Relaxed structures: Al0.1875Ga0.8125N/In0.1875Al0.5Ga0.3125N on Al0.1875Ga0.8125N(10−10)

Each layer is strained to the substrate's lattice, and an alloy is one quasirandom cell.

Bulk In0.1875Al0.5Ga0.3125N, strained in its (10-10) plane (8 Al, 5 Ga, 3 In and 16 N atoms), relaxed in r2SCAN+rVV10:
32
Lattice="10.284 0 0 0 6.334 0 0 -3.167 5.5975" pbc="T T T"
N 0.674 1.593 0.929
Ga 3.839 1.578 0.91
N 5.81 1.551 0.886
Ga 8.981 1.581 0.94
N 0.875 4.737 0.927
Al 3.774 4.764 0.942
In 9.053 4.732 0.965
N 5.677 4.798 1.063
N 3.149 -0.006 1.741
Al 1.297 0.015 1.843
Al 6.398 0.007 1.869
N 8.28 0.084 1.919
N 8.275 3.066 1.946
Al 1.335 3.151 1.867
N 3.227 3.183 1.899
Ga 6.329 3.171 1.896
N 5.92 -0.124 3.655
N 0.745 -0.007 3.706
In 3.818 -0.026 3.716
Ga 9.034 -0.021 3.702
N 0.724 3.172 3.698
Al 3.781 3.187 3.743
Ga 9.05 3.173 3.707
N 5.66 3.314 3.709
N 8.51 1.58 4.568
N 3.105 -1.709 4.725
Al 1.247 -1.599 4.677
Al 6.433 -1.593 4.657
N 8.352 -1.6 4.673
Al 1.304 1.6 4.658
In 6.41 1.618 4.685
N 3.194 1.702 4.737

A superlattice of the two layers (22 Al, 36 Ga, 6 In and 64 N atoms), relaxed in r2SCAN:
128
Lattice="10.284 0 0 0 6.334 0 0 0 22.1599" pbc="T T T"
N 5.799 1.587 0.822
N 0.681 1.584 0.871
Ga 3.827 1.564 0.915
Ga 9.001 1.582 0.881
N 0.739 4.749 0.898
Ga 9.068 4.745 0.945
Ga 3.772 4.77 0.95
N 5.709 4.753 1.048
Al 1.272 0.013 1.798
Ga 6.411 0.023 1.84
N 8.365 0 1.809
Ga 6.396 3.148 1.844
Al 1.285 3.154 1.793
N 8.354 3.162 1.81
N 3.151 0.02 1.868
N 3.176 3.149 1.868
N 0.661 0.002 3.596
Ga 8.994 0.002 3.643
N 0.661 3.165 3.587
Ga 8.999 3.164 3.638
Ga 3.837 0.005 3.67
N 5.786 0.016 3.669
Al 3.827 3.162 3.651
N 5.724 3.153 3.666
Ga 1.282 1.586 4.558
N 3.229 1.621 4.562
Ga 6.407 1.593 4.59
N 8.362 1.587 4.554
Ga 1.282 4.748 4.554
N 3.233 4.713 4.553
Ga 6.403 4.744 4.566
N 8.361 4.747 4.558
N 0.69 1.581 6.435
Ga 3.817 1.584 6.414
N 5.766 1.586 6.413
Ga 9.015 1.582 6.372
N 0.685 4.755 6.433
Ga 3.822 4.751 6.409
N 5.775 4.751 6.407
Ga 9.005 4.754 6.391
Al 1.28 0 7.32
Ga 6.406 0.005 7.325
N 8.356 0.014 7.285
Al 1.266 3.168 7.314
N 3.151 3.171 7.316
Ga 6.418 3.164 7.32
N 8.366 3.155 7.28
N 3.174 6.332 7.365
Al 3.827 0.005 9.146
N 5.717 0.022 9.142
Ga 8.998 0.018 9.108
N 5.779 3.15 9.15
N 0.669 3.171 9.119
Ga 3.836 3.162 9.129
Ga 8.994 3.153 9.107
N 0.668 6.332 9.121
N 8.293 4.754 9.899
N 3.227 1.561 10.038
Ga 6.357 4.763 10.042
Ga 1.277 1.586 10.091
Ga 6.409 1.577 10.092
N 8.374 1.584 10.086
Ga 1.335 4.75 10.066
N 3.283 4.774 10.068
N 5.793 1.549 11.95
Ga 3.844 1.599 11.883
Ga 8.997 1.587 11.944
Al 3.834 4.744 11.879
In 9.005 4.736 11.865
N 5.754 4.794 11.899
N 0.687 1.597 11.981
N 0.83 4.736 11.96
N 3.157 6.309 12.658
Al 1.301 0.004 12.836
Al 6.42 6.32 12.82
N 8.297 0.077 12.894
N 8.294 3.082 12.923
Al 1.339 3.164 12.874
N 3.237 3.202 12.867
Ga 6.355 3.189 12.851
N 5.919 6.186 14.599
N 0.733 3.173 14.694
Al 3.794 3.192 14.708
Ga 9.059 3.177 14.685
N 5.671 3.322 14.66
N 0.761 6.326 14.694
In 3.816 6.306 14.654
Ga 9.047 6.307 14.675
N 8.517 1.577 15.545
Al 1.313 1.6 15.636
In 6.413 1.607 15.62
Al 6.441 4.737 15.62
N 8.359 4.735 15.65
N 3.208 1.699 15.693
N 3.116 4.629 15.686
Al 1.258 4.735 15.657
N 5.815 4.716 17.44
N 0.875 1.57 17.492
Al 3.789 1.596 17.498
In 9.049 1.563 17.549
Ga 3.845 4.744 17.47
Ga 8.991 4.747 17.511
N 0.683 4.759 17.496
N 5.695 1.627 17.609
N 3.158 3.157 18.302
Al 1.304 3.18 18.401
Al 6.404 3.177 18.42
Al 1.34 6.318 18.423
Ga 6.336 6.331 18.45
N 3.234 0.018 18.451
N 8.287 3.262 18.505
N 8.281 6.218 18.532
N 0.717 0.007 20.239
N 5.918 3.057 20.202
Al 3.783 0.018 20.293
N 5.665 0.127 20.264
N 0.744 3.157 20.254
In 3.815 3.151 20.289
Ga 9.039 3.159 20.291
Ga 9.051 6.326 20.295
Al 1.255 1.563 21.206
Al 6.431 1.575 21.179
N 8.342 1.566 21.203
Al 1.252 4.77 21.207
In 6.459 4.781 21.246
N 3.112 1.449 21.282
N 8.571 4.746 21.263
N 3.14 4.884 21.268
